Relaxed structures: F-43m CdTe(111)A on Pnma BaI2(001)

8 cells of CdTe(111)A on 3 of BaI2(001), with [10-1] along [100]; the film is strained by −0.8% and −3.6% in the plane and +2.0% along its normal. The learned potential PET-MAD placed the film on the substrate, for up to three pairs of terminations. DFT then relaxed up to 6 Å on each side of the interface, with the rest of the substrate held and the rest of the film rigid, and the same atoms of each slab alone.

The interface (24 Ba, 48 Cd, 48 I and 48 Te atoms), relaxed in r2SCAN+rVV10:
168
Lattice="0 8.8954 0 -15.8553 0 0 0 0 56" pbc="T T F"
I -11.901 8.767 6.686
I -6.616 8.767 6.686
I -1.331 8.767 6.686
I -14.539 3.152 7.494
I -9.254 3.152 7.494
I -3.969 3.152 7.494
Ba -14.544 6.72 7.544
Ba -9.259 6.72 7.544
Ba -3.974 6.72 7.544
I -11.901 5.596 9.351
I -6.616 5.596 9.351
I -1.331 5.596 9.351
Ba -11.904 2.142 9.647
Ba -6.619 2.142 9.647
Ba -1.334 2.142 9.647
I -14.537 8.65 10.392
I -9.252 8.65 10.392
I -3.967 8.65 10.392
I -14.534 4.21 12.085
I -9.249 4.21 12.085
I -3.964 4.21 12.085
Ba -11.891 6.655 12.602
Ba -6.606 6.655 12.602
Ba -1.321 6.655 12.602
I -11.891 1.275 13.134
I -6.606 1.275 13.134
I -1.321 1.275 13.134
I -14.534 7.62 14.63
I -9.249 7.62 14.63
I -3.964 7.62 14.63
Ba -14.534 2.24 15.163
Ba -9.249 2.24 15.163
Ba -3.964 2.24 15.163
I -11.891 4.686 15.679
I -6.606 4.686 15.679
I -1.321 4.686 15.679
I -11.891 0.238 17.434
I -6.606 0.238 17.434
I -1.321 0.238 17.434
Ba -14.534 6.688 17.95
Ba -9.249 6.688 17.95
Ba -3.964 6.688 17.95
I -14.534 3.173 18.483
I -9.249 3.173 18.483
I -3.964 3.173 18.483
I -11.891 5.723 19.978
I -6.606 5.723 19.978
I -1.321 5.723 19.978
Ba -11.891 2.208 20.511
Ba -6.606 2.208 20.511
Ba -1.321 2.208 20.511
I -14.534 8.657 21.027
I -9.249 8.657 21.027
I -3.964 8.657 21.027
I -9.257 4.138 22.582
I -14.539 4.145 22.669
I -3.947 4.345 22.855
Ba -6.58 6.755 23.276
Ba -1.294 6.751 23.302
Ba -11.915 6.585 23.362
I -11.951 1.104 23.73
I -6.351 1.255 23.855
I -1.513 1.258 23.884
I -9.215 7.63 25.418
Ba -9.233 2.16 25.472
I -14.573 7.598 25.55
Ba -14.552 2.179 25.64
I -3.941 7.594 25.698
I -11.812 4.324 26.041
I -6.826 4.536 25.976
I -1.18 4.572 26.031
Ba -3.968 2.449 26.216
Cd -4.225 7.076 28.615
Cd -7.63 4.879 28.909
Te -12.894 0.314 29.022
Cd -12.094 2.974 29.042
Cd -0.133 4.579 28.951
Cd -15.608 0.199 29.087
Te -5.414 0.623 29.133
Cd -8.062 8.822 29.066
Te -1.597 2.257 29.172
Te -9.281 2.511 29.18
Te -4.946 4.519 29.348
Te -9.669 6.677 29.268
Te -13.389 5.333 29.385
Te -1.484 6.982 29.405
Cd -13.164 0.405 31.883
Cd -5.452 0.409 31.977
Cd -1.424 2.416 32.014
Cd -9.359 6.838 32.049
Cd -9.341 2.525 32.087
Cd -5.251 4.842 32.124
Cd -13.465 4.854 32.136
Cd -1.411 7.011 32.211
Te -14.664 2.506 33.043
Te -6.729 7.029 33.046
Te -10.631 0.252 33.07
Te -2.88 0.306 33.104
Te -6.731 2.638 33.08
Te -10.797 4.688 33.101
Te -2.653 4.695 33.123
Te -14.63 7.189 33.112
Cd -10.726 0.33 35.899
Cd -2.799 0.33 35.899
Cd -14.69 2.554 35.899
Cd -6.762 2.554 35.899
Cd -10.726 4.777 35.899
Cd -2.799 4.777 35.899
Cd -14.69 7.001 35.899
Cd -6.762 7.001 35.899
Te -8.117 0.329 36.923
Te -0.189 0.329 36.923
Te -12.081 2.553 36.923
Te -4.153 2.553 36.923
Te -8.117 4.777 36.923
Te -0.189 4.777 36.923
Te -12.081 7.001 36.923
Te -4.153 7.001 36.923
Cd -8.084 0.33 39.742
Cd -0.156 0.33 39.742
Cd -12.047 2.554 39.742
Cd -4.12 2.554 39.742
Cd -8.084 4.777 39.742
Cd -0.156 4.777 39.742
Cd -12.047 7.001 39.742
Cd -4.12 7.001 39.742
Te -13.402 0.329 40.766
Te -5.474 0.329 40.766
Te -9.438 2.553 40.766
Te -1.51 2.553 40.766
Te -13.402 4.777 40.766
Te -5.474 4.777 40.766
Te -9.438 7.001 40.766
Te -1.51 7.001 40.766
Cd -13.369 0.33 43.584
Cd -5.441 0.33 43.584
Cd -9.405 2.554 43.584
Cd -1.477 2.554 43.584
Cd -13.369 4.777 43.584
Cd -5.441 4.777 43.584
Cd -9.405 7.001 43.584
Cd -1.477 7.001 43.584
Te -10.759 0.329 44.609
Te -2.832 0.329 44.609
Te -14.723 2.553 44.609
Te -6.795 2.553 44.609
Te -10.759 4.777 44.609
Te -2.832 4.777 44.609
Te -14.723 7.001 44.609
Te -6.795 7.001 44.609
Cd -2.933 0.174 47.445
Cd -10.858 0.498 47.433
Cd -14.592 2.573 47.421
Cd -6.537 2.691 47.374
Cd -10.861 4.622 47.445
Cd -2.93 4.946 47.433
Cd -6.665 7.021 47.421
Cd -14.464 7.138 47.374
Te -8.115 0.49 48.401
Te -0.187 4.938 48.401
Te -0.247 0.276 48.542
Te -8.175 4.724 48.542
Te -12.165 2.549 48.74
Te -4.073 2.546 48.713
Te -12.001 6.993 48.713
Te -4.237 6.997 48.74
Cd -1.36 2.659 49.325
Cd -9.288 7.107 49.325

The strained slab of F-43m CdTe(111)A alone (48 Cd and 48 Te atoms), relaxed in r2SCAN+rVV10:
96
Lattice="0 8.8954 0 -15.8553 0 0 0 0 33.6" pbc="T T F"
Cd -7.845 0.143 6.748
Cd -15.77 0.522 6.747
Cd -12.157 2.561 6.747
Te -1.707 2.557 6.743
Cd -15.769 4.591 6.747
Cd -7.845 4.972 6.748
Te -9.639 7.005 6.743
Cd -4.229 7.008 6.747
Te -13.103 0.013 6.758
Te -5.179 0.659 6.761
Te -9.318 2.557 6.774
Te -5.178 4.461 6.758
Te -13.104 5.109 6.761
Te -1.389 7.005 6.774
Cd -13.291 0.308 9.573
Cd -5.365 0.356 9.576
Cd -9.343 2.556 9.616
Cd -1.443 2.555 9.565
Cd -13.293 4.804 9.576
Cd -5.364 4.756 9.573
Cd -9.372 7.003 9.565
Cd -1.415 7.003 9.616
Te -10.695 0.333 10.642
Te -2.768 0.331 10.642
Te -14.662 2.555 10.588
Te -6.737 2.557 10.642
Te -10.695 4.779 10.642
Te -2.767 4.78 10.642
Te -14.664 7.005 10.642
Te -6.735 7.003 10.588
Cd -10.735 0.335 13.441
Cd -2.807 0.335 13.441
Cd -14.699 2.558 13.441
Cd -6.771 2.558 13.441
Cd -10.735 4.782 13.441
Cd -2.807 4.782 13.441
Cd -14.699 7.006 13.441
Cd -6.771 7.006 13.441
Te -8.126 0.334 14.466
Te -0.198 0.334 14.466
Te -12.089 2.558 14.466
Te -4.162 2.558 14.466
Te -8.126 4.782 14.466
Te -0.198 4.782 14.466
Te -12.089 7.005 14.466
Te -4.162 7.005 14.466
Cd -8.092 0.335 17.284
Cd -0.165 0.335 17.284
Cd -12.056 2.558 17.284
Cd -4.129 2.558 17.284
Cd -8.092 4.782 17.284
Cd -0.165 4.782 17.284
Cd -12.056 7.006 17.284
Cd -4.129 7.006 17.284
Te -13.411 0.334 18.308
Te -5.483 0.334 18.308
Te -9.447 2.558 18.308
Te -1.519 2.558 18.308
Te -13.411 4.782 18.308
Te -5.483 4.782 18.308
Te -9.447 7.005 18.308
Te -1.519 7.005 18.308
Cd -13.377 0.335 21.127
Cd -5.45 0.335 21.127
Cd -9.414 2.558 21.127
Cd -1.486 2.558 21.127
Cd -13.377 4.782 21.127
Cd -5.45 4.782 21.127
Cd -9.414 7.006 21.127
Cd -1.486 7.006 21.127
Te -10.768 0.334 22.151
Te -2.84 0.334 22.151
Te -14.732 2.558 22.151
Te -6.804 2.558 22.151
Te -10.768 4.782 22.151
Te -2.84 4.782 22.151
Te -14.732 7.005 22.151
Te -6.804 7.005 22.151
Cd -6.545 2.696 24.916
Cd -14.473 7.143 24.916
Cd -2.942 0.179 24.987
Cd -10.867 0.503 24.975
Cd -14.601 2.578 24.964
Cd -10.87 4.626 24.987
Cd -2.939 4.95 24.975
Cd -6.673 7.025 24.964
Te -8.124 0.495 25.943
Te -0.196 4.943 25.943
Te -0.256 0.281 26.084
Te -8.184 4.728 26.084
Te -12.174 2.554 26.282
Te -4.082 2.55 26.255
Te -12.009 6.998 26.255
Te -4.246 7.001 26.282
Cd -1.369 2.664 26.867
Cd -9.297 7.111 26.867

The interface (24 Ba, 48 Cd, 48 I and 48 Te atoms), relaxed in r2SCAN+rVV10:
168
Lattice="0 8.8954 0 -15.8553 0 0 0 0 57.6" pbc="T T F"
I -11.901 8.767 7.051
I -6.616 8.767 7.051
I -1.331 8.767 7.051
I -14.539 3.152 7.858
I -9.254 3.152 7.858
I -3.969 3.152 7.858
Ba -14.544 6.72 7.909
Ba -9.259 6.72 7.909
Ba -3.974 6.72 7.909
I -11.901 5.596 9.715
I -6.616 5.596 9.715
I -1.331 5.596 9.715
Ba -11.904 2.142 10.011
Ba -6.619 2.142 10.011
Ba -1.334 2.142 10.011
I -14.537 8.65 10.757
I -9.252 8.65 10.757
I -3.967 8.65 10.757
I -14.534 4.21 12.45
I -9.249 4.21 12.45
I -3.964 4.21 12.45
Ba -11.891 6.655 12.966
Ba -6.606 6.655 12.966
Ba -1.321 6.655 12.966
I -11.891 1.275 13.499
I -6.606 1.275 13.499
I -1.321 1.275 13.499
I -14.534 7.62 14.995
I -9.249 7.62 14.995
I -3.964 7.62 14.995
Ba -14.534 2.24 15.527
Ba -9.249 2.24 15.527
Ba -3.964 2.24 15.527
I -11.891 4.686 16.044
I -6.606 4.686 16.044
I -1.321 4.686 16.044
I -11.891 0.238 17.798
I -6.606 0.238 17.798
I -1.321 0.238 17.798
Ba -14.534 6.688 18.314
Ba -9.249 6.688 18.314
Ba -3.964 6.688 18.314
I -14.534 3.173 18.847
I -9.249 3.173 18.847
I -3.964 3.173 18.847
I -11.891 5.723 20.343
I -6.606 5.723 20.343
I -1.321 5.723 20.343
Ba -11.891 2.208 20.876
Ba -6.606 2.208 20.876
Ba -1.321 2.208 20.876
I -14.534 8.657 21.392
I -9.249 8.657 21.392
I -3.964 8.657 21.392
I -14.54 4.211 23.145
I -9.242 4.17 23.17
I -3.92 4.243 23.166
Ba -1.305 6.774 23.623
Ba -6.591 6.574 23.848
Ba -11.884 6.561 23.867
I -11.822 1.134 24.066
I -6.622 1.147 24.097
I -1.326 1.301 24.202
I -14.708 7.451 25.932
I -9.214 7.49 25.935
Ba -14.37 2.12 26.012
Ba -4.072 2.198 26.029
I -3.758 7.487 26.021
Ba -9.258 2.125 26.15
I -6.622 4.453 26.814
I -11.863 4.491 26.905
I -1.21 4.092 27.293
Te -11.989 0.672 28.038
Te -6.428 0.617 28.123
Cd -5.154 7.48 29.744
Cd -12.8 7.497 29.755
Cd -12.686 2.664 29.869
Cd -5.329 2.404 30.131
Cd -0.835 4.872 30.076
Cd -8.462 0.537 30.252
Cd -8.79 5.065 30.745
Te -13.989 5.054 30.828
Cd -1.054 0.512 30.894
Te -2.46 7.061 30.909
Te -6.065 5.005 30.97
Te -10.093 2.698 31.135
Te -2.534 2.809 31.067
Te -10.211 7.357 31.085
Te -14.227 0.605 31.287
Te -6.119 0.309 31.784
Cd -14.182 5.011 33.789
Cd -2.33 7.209 33.842
Cd -2.318 2.79 33.917
Cd -6.236 5.017 33.863
Cd -10.231 7.238 33.915
Cd -14.193 0.553 34.05
Cd -10.232 2.775 33.951
Cd -6.264 0.567 34.455
Te -11.582 0.557 34.989
Te -3.654 0.557 34.989
Te -15.546 2.781 34.989
Te -7.618 2.781 34.989
Te -11.582 5.005 34.989
Te -3.654 5.005 34.989
Te -15.546 7.229 34.989
Te -7.618 7.229 34.989
Cd -11.549 0.558 37.807
Cd -3.621 0.558 37.807
Cd -15.513 2.782 37.807
Cd -7.585 2.782 37.807
Cd -11.549 5.006 37.807
Cd -3.621 5.006 37.807
Cd -15.513 7.229 37.807
Cd -7.585 7.229 37.807
Te -8.939 0.557 38.831
Te -1.012 0.557 38.831
Te -12.903 2.781 38.831
Te -4.976 2.781 38.831
Te -8.939 5.005 38.831
Te -1.012 5.005 38.831
Te -12.903 7.229 38.831
Te -4.976 7.229 38.831
Cd -8.906 0.558 41.65
Cd -0.979 0.558 41.65
Cd -12.87 2.782 41.65
Cd -4.942 2.782 41.65
Cd -8.906 5.006 41.65
Cd -0.979 5.006 41.65
Cd -12.87 7.229 41.65
Cd -4.942 7.229 41.65
Te -14.224 0.557 42.674
Te -6.297 0.557 42.674
Te -10.261 2.781 42.674
Te -2.333 2.781 42.674
Te -14.224 5.005 42.674
Te -6.297 5.005 42.674
Te -10.261 7.229 42.674
Te -2.333 7.229 42.674
Cd -14.191 0.558 45.492
Cd -6.264 0.558 45.492
Cd -10.228 2.782 45.492
Cd -2.3 2.782 45.492
Cd -14.191 5.006 45.492
Cd -6.264 5.006 45.492
Cd -10.228 7.229 45.492
Cd -2.3 7.229 45.492
Te -3.665 0.549 46.529
Te -11.593 0.567 46.532
Te -15.543 2.783 46.529
Te -7.624 2.782 46.457
Te -11.592 4.997 46.529
Te -3.665 5.015 46.532
Te -15.552 7.23 46.457
Te -7.615 7.23 46.529
Cd -11.354 0.118 49.297
Cd -3.418 1.018 49.289
Cd -7.649 2.794 49.262
Cd -0.283 2.796 49.27
Cd -3.426 4.565 49.297
Cd -11.346 5.466 49.289
Cd -15.577 7.242 49.262
Cd -8.21 7.244 49.27
Te -5.116 2.785 50.541
Te -13.043 7.233 50.541
Te -1.035 0.493 50.559
Te -8.969 0.65 50.557
Te -8.963 4.941 50.559
Te -1.041 5.098 50.557

The strained slab of F-43m CdTe(111)A alone (48 Cd and 48 Te atoms), relaxed in r2SCAN+rVV10:
96
Lattice="0 8.8954 0 -15.8553 0 0 0 0 35.84" pbc="T T F"
Te -11.579 5.011 6.687
Te -3.652 5.011 6.689
Cd -12.782 3.183 8.554
Cd -4.854 3.183 8.557
Cd -9.415 5.013 8.589
Cd -1.486 5.015 8.588
Cd -12.781 6.84 8.553
Cd -4.854 6.841 8.553
Te -13.862 0.564 9.428
Te -5.935 0.564 9.428
Cd -8.638 0.567 9.459
Cd -0.709 0.567 9.461
Te -14.615 5.012 9.689
Te -6.688 5.013 9.69
Te -10.288 2.704 9.891
Te -2.357 2.705 9.89
Te -10.287 7.324 9.888
Te -2.359 7.324 9.889
Cd -14.16 0.562 12.397
Cd -6.233 0.562 12.398
Cd -14.216 5.01 12.495
Cd -6.288 5.01 12.496
Cd -10.218 2.789 12.657
Cd -2.29 2.789 12.656
Cd -10.218 7.23 12.654
Cd -2.29 7.23 12.654
Te -11.58 0.562 13.574
Te -3.652 0.562 13.574
Te -15.543 2.786 13.574
Te -7.616 2.786 13.574
Te -11.58 5.01 13.574
Te -3.652 5.01 13.574
Te -15.543 7.234 13.574
Te -7.616 7.234 13.574
Cd -11.547 0.563 16.392
Cd -3.619 0.563 16.392
Cd -15.51 2.787 16.392
Cd -7.583 2.787 16.392
Cd -11.547 5.01 16.392
Cd -3.619 5.01 16.392
Cd -15.51 7.234 16.392
Cd -7.583 7.234 16.392
Te -8.937 0.562 17.416
Te -1.009 0.562 17.416
Te -12.901 2.786 17.416
Te -4.973 2.786 17.416
Te -8.937 5.01 17.416
Te -1.009 5.01 17.416
Te -12.901 7.234 17.416
Te -4.973 7.234 17.416
Cd -8.904 0.563 20.235
Cd -0.976 0.563 20.235
Cd -12.868 2.787 20.235
Cd -4.94 2.787 20.235
Cd -8.904 5.01 20.235
Cd -0.976 5.01 20.235
Cd -12.868 7.234 20.235
Cd -4.94 7.234 20.235
Te -14.222 0.562 21.259
Te -6.295 0.562 21.259
Te -10.258 2.786 21.259
Te -2.331 2.786 21.259
Te -14.222 5.01 21.259
Te -6.295 5.01 21.259
Te -10.258 7.234 21.259
Te -2.331 7.234 21.259
Cd -14.189 0.563 24.078
Cd -6.261 0.563 24.078
Cd -10.225 2.787 24.078
Cd -2.298 2.787 24.078
Cd -14.189 5.01 24.078
Cd -6.261 5.01 24.078
Cd -10.225 7.234 24.078
Cd -2.298 7.234 24.078
Te -7.622 2.787 25.042
Te -15.55 7.235 25.042
Te -11.59 0.572 25.117
Te -3.662 0.554 25.114
Te -15.541 2.787 25.114
Te -11.59 5.002 25.114
Te -3.663 5.019 25.117
Te -7.613 7.235 25.114
Cd -7.647 2.799 27.848
Cd -15.574 7.247 27.848
Cd -11.352 0.122 27.882
Cd -3.416 1.023 27.874
Cd -0.28 2.801 27.855
Cd -3.424 4.57 27.882
Cd -11.343 5.471 27.874
Cd -8.208 7.249 27.855
Te -1.033 0.498 29.145
Te -8.967 0.655 29.142
Te -5.113 2.79 29.127
Te -8.961 4.946 29.145
Te -1.039 5.103 29.142
Te -13.041 7.238 29.127
